Relaxed structures: Fm-3m TbAs(100) on Fm-3m Al(100)

8 cells of TbAs(100) on 17 of Al(100), with [010] along [03-5]; the film is strained by −0.4% and −0.4% in the plane and +0.4% along its normal. The learned potential PET-MAD placed the film on the substrate, for up to three pairs of terminations. DFT then relaxed up to 6 Å on each side of the interface, with the rest of the substrate held and the rest of the film rigid, and the same atoms of each slab alone.

The interface (102 Al, 32 As and 32 Tb atoms), relaxed in r2SCAN+rVV10:
166
Lattice="2.8127 11.2508 0 -11.2508 2.8127 0 0 0 34.56" pbc="T T F"
Al -4.221 1.403 6.521
Al -1.409 1.403 6.521
Al -9.847 4.216 6.521
Al -7.034 4.216 6.521
Al -4.221 4.216 6.521
Al -1.409 4.216 6.521
Al -9.847 7.028 6.521
Al -7.034 7.028 6.521
Al -4.221 7.028 6.521
Al -1.409 7.028 6.521
Al 1.404 7.028 6.521
Al -7.034 9.841 6.521
Al -4.221 9.841 6.521
Al -1.409 9.841 6.521
Al 1.404 9.841 6.521
Al -7.034 12.654 6.521
Al -4.221 12.654 6.521
Al -8.441 2.811 8.551
Al -5.628 2.811 8.551
Al -2.815 2.811 8.551
Al -0.002 2.811 8.551
Al -8.441 5.624 8.551
Al -5.628 5.624 8.551
Al -2.815 5.624 8.551
Al -0.002 5.624 8.551
Al -8.441 8.436 8.551
Al -5.628 8.436 8.551
Al -2.815 8.436 8.551
Al -0.002 8.436 8.551
Al -8.441 11.249 8.551
Al -5.628 11.249 8.551
Al -2.815 11.249 8.551
Al -0.003 11.249 8.551
Al 2.81 11.249 8.551
Al -4.219 1.406 10.565
Al -1.407 1.406 10.565
Al -9.845 4.219 10.565
Al -7.032 4.219 10.565
Al -4.219 4.219 10.565
Al -1.407 4.219 10.565
Al -9.845 7.032 10.565
Al -7.032 7.032 10.565
Al -4.219 7.032 10.565
Al -1.407 7.032 10.565
Al 1.406 7.032 10.565
Al -7.032 9.844 10.565
Al -4.219 9.844 10.565
Al -1.407 9.844 10.565
Al 1.406 9.844 10.565
Al -7.032 12.657 10.565
Al -4.219 12.657 10.565
Al 0.005 5.616 12.542
Al -2.816 8.451 12.543
Al -8.438 2.813 12.568
Al -5.626 2.823 12.575
Al -2.821 2.796 12.564
Al -0.005 2.816 12.581
Al -8.432 5.621 12.569
Al -5.642 5.629 12.557
Al -2.817 5.626 12.584
Al -8.45 8.437 12.581
Al -5.614 8.441 12.581
Al 0.005 8.439 12.584
Al -2.807 11.248 12.581
Al -8.422 11.25 12.558
Al -5.629 11.255 12.569
Al 0.009 11.271 12.567
Al -8.437 14.054 12.574
Al -4.262 1.409 14.608
Al -1.361 1.406 14.608
Al -9.85 4.223 14.57
Al -7.047 4.198 14.616
Al -4.226 4.225 14.564
Al -1.437 4.212 14.567
Al -9.845 6.997 14.599
Al -4.227 7.031 14.577
Al -1.405 7.033 14.557
Al 1.419 7.036 14.58
Al -7.036 7.065 14.576
Al -7.027 9.816 14.574
Al 1.413 9.845 14.567
Al -4.217 9.88 14.604
Al -1.37 9.855 14.569
Al -7.011 12.675 14.617
Al -4.208 12.654 14.572
Al -0.043 5.606 16.378
Al -2.762 8.458 16.383
Al -2.873 2.833 16.469
Al -5.644 5.688 16.46
Al -8.412 11.194 16.467
Al 0.061 11.242 16.489
Al -8.435 2.812 16.629
Al -8.47 5.604 16.554
Al -5.59 11.27 16.565
Al -5.646 2.828 16.687
Al -8.454 8.426 16.701
Al -5.61 8.453 16.699
Al -2.786 11.244 16.742
Al -8.414 14.053 16.665
Al -0.021 2.824 16.756
Al -2.817 5.623 16.817
Al 0.008 8.446 16.81
As -1.028 2.465 19.228
As -6.619 3.875 19.222
As -8.754 7.38 19.195
As -5.221 9.486 19.196
As -1.699 11.591 19.215
As -7.356 12.997 19.223
Tb -9.479 4.53 19.31
As -3.12 5.99 19.313
As 0.397 8.064 19.303
Tb -4.504 12.343 19.304
Tb -3.828 3.185 19.388
Tb -0.317 5.258 19.388
Tb -5.954 6.678 19.38
Tb -2.406 8.797 19.387
Tb -8.015 10.189 19.373
Tb 1.102 10.868 19.386
Tb -0.999 2.459 22.187
As -3.819 3.152 22.218
Tb -6.638 3.856 22.181
As -9.441 4.57 22.19
As -0.299 5.271 22.218
Tb -3.117 5.969 22.213
As -5.933 6.673 22.213
Tb -8.741 7.378 22.181
Tb 0.394 8.086 22.209
As -2.425 8.786 22.218
Tb -5.233 9.492 22.181
As -8.042 10.196 22.21
As 1.095 10.903 22.217
Tb -1.725 11.597 22.185
As -4.533 12.299 22.188
Tb -7.336 13.012 22.18
As -1.011 2.458 25.083
Tb -3.823 3.161 25.113
As -6.636 3.864 25.083
Tb -9.448 4.567 25.113
Tb -0.307 5.27 25.113
As -3.12 5.974 25.083
Tb -5.932 6.676 25.113
As -8.746 7.38 25.083
As 0.395 8.083 25.083
Tb -2.416 8.786 25.113
As -5.23 9.49 25.083
Tb -8.042 10.192 25.113
Tb 1.1 10.896 25.113
As -1.714 11.599 25.083
Tb -4.526 12.302 25.113
As -7.339 13.005 25.083
Tb -1.012 2.459 27.908
Tb -6.637 3.866 27.908
Tb -3.122 5.975 27.908
Tb -8.747 7.382 27.908
Tb 0.394 8.085 27.908
Tb -5.231 9.491 27.908
Tb -1.715 11.601 27.908
Tb -7.341 13.007 27.908
As -3.822 3.163 28.052
As -9.448 4.569 28.052
As -0.306 5.272 28.052
As -5.932 6.678 28.052
As -2.416 8.788 28.052
As -8.041 10.194 28.052
As 1.1 10.897 28.052
As -4.525 12.304 28.052

The strained slab of Fm-3m TbAs(100) alone (32 As and 32 Tb atoms), relaxed in r2SCAN+rVV10:
64
Lattice="2.8127 11.2508 0 -11.2508 2.8127 0 0 0 22.4" pbc="T T F"
As -1.006 2.458 6.796
As -6.631 3.865 6.796
As -3.115 5.974 6.794
As -8.741 7.381 6.796
As 0.401 8.084 6.794
As -5.225 9.491 6.797
As -1.709 11.6 6.796
As -7.334 13.006 6.796
Tb -3.821 3.163 6.944
Tb -9.448 4.568 6.945
Tb -0.305 5.272 6.944
Tb -5.931 6.678 6.944
Tb -2.414 8.787 6.944
Tb -8.039 10.193 6.944
Tb 1.101 10.896 6.944
Tb -4.523 12.304 6.945
Tb -1.006 2.456 9.732
Tb -6.632 3.863 9.732
Tb -3.116 5.972 9.731
Tb -8.741 7.379 9.732
Tb 0.4 8.082 9.731
Tb -5.226 9.488 9.732
Tb -1.709 11.598 9.732
Tb -7.335 13.004 9.732
As -3.82 3.161 9.772
As -9.445 4.566 9.773
As -0.304 5.27 9.772
As -5.929 6.676 9.772
As -2.413 8.786 9.772
As -8.039 10.192 9.772
As 1.103 10.895 9.772
As -4.522 12.302 9.773
As -1.007 2.455 12.637
As -6.632 3.861 12.637
As -3.117 5.971 12.637
As -8.742 7.377 12.637
As 0.399 8.08 12.637
As -5.226 9.487 12.637
As -1.71 11.596 12.637
As -7.336 13.003 12.637
Tb -3.819 3.158 12.668
Tb -9.444 4.564 12.668
Tb -0.303 5.267 12.668
Tb -5.928 6.674 12.668
Tb -2.412 8.783 12.668
Tb -8.038 10.19 12.668
Tb 1.103 10.893 12.668
Tb -4.522 12.299 12.668
Tb -1.008 2.457 15.462
Tb -6.634 3.863 15.462
Tb -3.118 5.972 15.462
Tb -8.743 7.379 15.462
Tb 0.398 8.082 15.462
Tb -5.227 9.488 15.462
Tb -1.711 11.598 15.462
Tb -7.337 13.004 15.462
As -3.818 3.16 15.606
As -9.444 4.566 15.606
As -0.303 5.269 15.606
As -5.928 6.675 15.606
As -2.412 8.785 15.606
As -8.037 10.191 15.606
As 1.104 10.894 15.606
As -4.522 12.301 15.606
